Relaxed crystal structures

Hf2InP (P63/mmc), relaxed in r2SCAN:
{"group": "P6_3/mmc", "cell": {"a": 3.553, "c": 15.041}, "sites": [["Hf", "4f", "1/3", "2/3", 0.0968], ["In", "2d", "1/3", "2/3", 0.75], ["P", "2a", 0, 0, 0]]}

Sc2InP (P63/mmc), relaxed in r2SCAN:
{"group": "P6_3/mmc", "cell": {"a": 3.651, "c": 15.302}, "sites": [["Sc", "4f", "1/3", "2/3", 0.097], ["In", "2d", "1/3", "2/3", 0.75], ["P", "2a", 0, 0, 0]]}

Ti2InP (P63/mmc), relaxed in r2SCAN:
{"group": "P6_3/mmc", "cell": {"a": 3.412, "c": 14.38}, "sites": [["Ti", "4f", "1/3", "2/3", 0.0937], ["In", "2d", "1/3", "2/3", 0.75], ["P", "2a", 0, 0, 0]]}

Ti2InP (P-6m2), relaxed in r2SCAN:
{"group": "P-6m2", "cell": {"a": 3.394, "c": 7.38}, "sites": [["Ti", "2g", 0, 0, 0.1959], ["P", "1c", "1/3", "2/3", 0], ["In", "1f", "2/3", "1/3", 0.5]]}

Ag10In6P7 (P-4m2), relaxed in r2SCAN:
{"group": "P-4m2", "cell": {"a": 4.165, "c": 29.139}, "sites": [["P", "1a", 0, 0, 0], ["In", "2g", 0, 0.5, 0.0508], ["P", "2f", 0.5, 0.5, 0.1017], ["In", "2g", 0, 0.5, 0.8474], ["P", "2e", 0, 0, 0.2034], ["In", "2g", 0, 0.5, 0.2541], ["P", "2f", 0.5, 0.5, 0.3073], ["Ag", "2g", 0, 0.5, 0.3651], ["Ag", "2g", 0, 0.5, 0.6437], ["Ag", "2e", 0, 0, 0.4313], ["Ag", "2f", 0.5, 0.5, 0.4315], ["Ag", "2g", 0, 0.5, 0.4995]]}

Hf3In2P2 (R-3m), relaxed in r2SCAN:
{"group": "R-3m", "cell": {"a": 3.603, "c": 39.2}, "sites": [["Hf", "3a", 0, 0, 0], ["Hf", "6c", 0, 0, 0.4084], ["In", "6c", 0, 0, 0.1354], ["P", "6c", 0, 0, 0.2938]]}

Hf3InP2 (P63/mmc), relaxed in r2SCAN:
{"group": "P6_3/mmc", "cell": {"a": 3.629, "c": 20.738}, "sites": [["Hf", "2a", 0, 0, 0], ["Hf", "4f", "1/3", "2/3", 0.1422], ["P", "4f", "1/3", "2/3", 0.574], ["In", "2b", 0, 0, 0.25]]}

RhInP (F-43m), relaxed in r2SCAN:
{"group": "F-43m", "cell": {"a": 6.02}, "sites": [["In", "4a", 0, 0, 0], ["P", "4b", 0.5, 0.5, 0.5], ["Rh", "4c", 0.25, 0.25, 0.25]]}

Rh2InP (Pmmn), relaxed in r2SCAN:
{"group": "Pmmn", "origin": 2, "cell": {"a": 3.547, "b": 5.627, "c": 6.551}, "sites": [["Rh", "4e", 0.25, 0.0051, 0.182], ["In", "2a", 0.25, 0.25, 0.5609], ["P", "2b", 0.25, 0.75, 0.8999]]}

Ir2InP (Pmmn), relaxed in r2SCAN:
{"group": "Pmmn", "origin": 2, "cell": {"a": 3.634, "b": 5.585, "c": 6.555}, "sites": [["Ir", "4e", 0.25, 0.0036, 0.1849], ["In", "2a", 0.25, 0.25, 0.5641], ["P", "2b", 0.25, 0.75, 0.8982]]}

Co2InP (Pmmn), relaxed in r2SCAN:
{"group": "Pmmn", "origin": 2, "cell": {"a": 3.407, "b": 5.243, "c": 6.199}, "sites": [["Co", "4e", 0.25, 0.0076, 0.1722], ["In", "2a", 0.25, 0.25, 0.566], ["P", "2b", 0.25, 0.75, 0.8976]]}

Ni2InP (Pmmn), relaxed in PBEsol:
{"group": "Pmmn", "origin": 2, "cell": {"a": 3.535, "b": 5.275, "c": 6.076}, "sites": [["Ni", "4e", 0.25, 0.0094, 0.1794], ["In", "2a", 0.25, 0.25, 0.5761], ["P", "2b", 0.25, 0.75, 0.8966]]}

Ru2InP (Pmmn), relaxed in r2SCAN:
{"group": "Pmmn", "origin": 2, "cell": {"a": 3.168, "b": 5.909, "c": 6.806}, "sites": [["Ru", "4e", 0.25, -0.0016, 0.1846], ["In", "2a", 0.25, 0.25, 0.5416], ["P", "2b", 0.25, 0.75, 0.9194]]}

Co2InP (Pmmn), relaxed in PBEsol:
{"group": "Pmmn", "origin": 2, "cell": {"a": 3.406, "b": 5.22, "c": 6.138}, "sites": [["Co", "4e", 0.25, 0.0068, 0.1727], ["In", "2a", 0.25, 0.25, 0.5667], ["P", "2b", 0.25, 0.75, 0.8945]]}
